Relaxed structures: P4/nmm BiOCl(001) on F-43m GaAs(110)

3 cells of BiOCl(001) on 2 of GaAs(110), with [100] along [1-10]; the film is strained by +2.6% and −3.2% in the plane and +0.8% along its normal. The learned potential PET-MAD placed the film on the substrate, for up to three pairs of terminations. DFT then relaxed up to 6 Å on each side of the interface, with the rest of the substrate held and the rest of the film rigid, and the same atoms of each slab alone.

The interface (24 As, 18 Bi, 18 Cl, 24 Ga and 18 O atoms), relaxed in r2SCAN+rVV10:
102
Lattice="3.9949 0 0 0 11.2994 0 0 0 60.48" pbc="T T F"
As 3.987 1.229 7.792
As 3.987 6.878 7.792
Ga 1.99 2.421 8.461
Ga 1.99 8.071 8.461
Ga 3.994 0.015 9.946
Ga 3.994 5.665 9.946
As 1.995 4.246 10.046
As 1.995 9.896 10.046
As 3.994 1.387 12.011
Ga 1.997 2.811 12.043
As 3.994 7.037 12.011
Ga 1.997 8.46 12.043
Ga 0 0 14.025
As 1.998 4.237 14.025
Ga 0 5.65 14.025
As 1.998 9.887 14.025
As 0 1.412 16.022
Ga 1.998 2.825 16.022
As 0 7.062 16.022
Ga 1.998 8.475 16.022
Ga 0 0 18.02
As 1.998 4.237 18.02
Ga 0 5.65 18.02
As 1.998 9.887 18.02
As 0 1.412 20.017
Ga 1.998 2.825 20.017
As 0 7.062 20.017
Ga 1.998 8.475 20.017
Ga 0 0 22.015
As 1.998 4.237 22.015
Ga 0 5.65 22.015
As 1.998 9.887 22.015
As 0 1.412 24.012
Ga 1.998 2.825 24.012
As 0 7.062 24.012
Ga 1.998 8.475 24.012
Ga 0 0.001 25.993
As 1.998 4.209 26.037
Ga 0 5.626 25.991
As 1.998 9.883 26.006
As 0 1.434 28
As 0 7.069 27.979
Ga 1.998 8.48 28.021
Ga 1.998 2.852 28.111
Ga 0 10.874 29.53
Ga 0 5.324 29.652
As 1.998 4.099 30.232
As 1.998 9.673 30.157
Cl 0 6.24 32.589
Cl 0.001 2.294 32.707
Cl 0 9.973 32.876
Bi 1.999 4.258 34.01
Bi 1.998 0.516 34.111
Bi 1.998 8.066 34.066
O 0.001 4.283 35.228
O 1.998 6.149 35.309
O 0 8.03 35.292
O 0 0.528 35.353
O 1.998 2.426 35.355
O 1.998 9.917 35.394
Bi 0 6.151 36.541
Bi 0 2.417 36.583
Bi 0.001 9.922 36.608
Cl 1.998 0.514 37.921
Cl 1.998 4.281 37.921
Cl 1.998 8.047 37.921
Cl 0.001 2.398 40.118
Cl 0.001 6.164 40.118
Cl 0.001 9.931 40.118
Bi 1.998 0.514 41.457
Bi 1.998 4.281 41.457
Bi 1.998 8.047 41.457
O 0.001 0.514 42.695
O 1.998 2.398 42.749
O 0.001 4.281 42.695
O 1.998 6.164 42.749
O 0.001 8.047 42.695
O 1.998 9.931 42.749
Bi 0.001 2.398 43.988
Bi 0.001 6.164 43.988
Bi 0.001 9.93 43.988
Cl 1.998 0.514 45.328
Cl 1.998 4.281 45.328
Cl 1.998 8.047 45.328
Cl 0.001 2.398 47.525
Cl 0.001 6.164 47.525
Cl 0.001 9.931 47.525
Bi 1.994 0.518 48.868
Bi 1.994 4.285 48.868
Bi 1.994 8.051 48.868
O 3.994 0.517 50.092
O 3.994 4.284 50.092
O 3.994 8.05 50.092
O 1.994 2.4 50.154
O 1.994 6.166 50.154
O 1.994 9.933 50.154
Bi 3.988 2.397 51.383
Bi 3.988 6.164 51.383
Bi 3.988 9.93 51.383
Cl 1.996 0.516 52.766
Cl 1.996 4.283 52.766
Cl 1.996 8.049 52.766

The strained slab of P4/nmm BiOCl(001) alone (18 Bi, 18 Cl and 18 O atoms), relaxed in r2SCAN+rVV10:
54
Lattice="3.9949 0 0 0 11.2994 0 0 0 33.6" pbc="T T F"
Cl 0.003 2.386 6.759
Cl 0.003 6.152 6.756
Cl 0.003 9.92 6.756
Bi 1.994 0.5 8.14
Bi 1.994 4.266 8.14
Bi 1.994 8.034 8.139
O 0.003 0.501 9.371
O 1.999 2.385 9.431
O 0.002 4.269 9.369
O 2 6.153 9.43
O 0.002 8.035 9.369
O 2 9.919 9.429
Bi 0 2.385 10.656
Bi 0.001 6.154 10.655
Bi 0 9.919 10.657
Cl 2.002 0.499 11.999
Cl 2.002 4.266 11.999
Cl 2.002 8.032 11.999
Cl 0.006 2.383 14.196
Cl 0.006 6.149 14.196
Cl 0.006 9.915 14.196
Bi 2.002 0.499 15.534
Bi 2.002 4.266 15.534
Bi 2.002 8.032 15.534
O 0.005 0.499 16.773
O 2.002 2.383 16.826
O 0.005 4.266 16.773
O 2.002 6.149 16.826
O 0.005 8.032 16.773
O 2.002 9.916 16.826
Bi 0.005 2.382 18.066
Bi 0.005 6.149 18.066
Bi 0.005 9.915 18.066
Cl 2.002 0.499 19.405
Cl 2.002 4.266 19.405
Cl 2.002 8.032 19.405
Cl 0.006 2.383 21.603
Cl 0.006 6.149 21.603
Cl 0.006 9.915 21.603
Bi 1.998 0.503 22.946
Bi 1.998 4.269 22.946
Bi 1.998 8.036 22.946
O 0.003 0.502 24.17
O 1.999 2.385 24.231
O 0.003 4.268 24.17
O 1.999 6.151 24.231
O 0.003 8.035 24.17
O 1.999 9.918 24.231
Bi 3.992 2.382 25.46
Bi 3.992 6.149 25.46
Bi 3.992 9.915 25.46
Cl 2.001 0.501 26.844
Cl 2.001 4.268 26.844
Cl 2.001 8.034 26.844
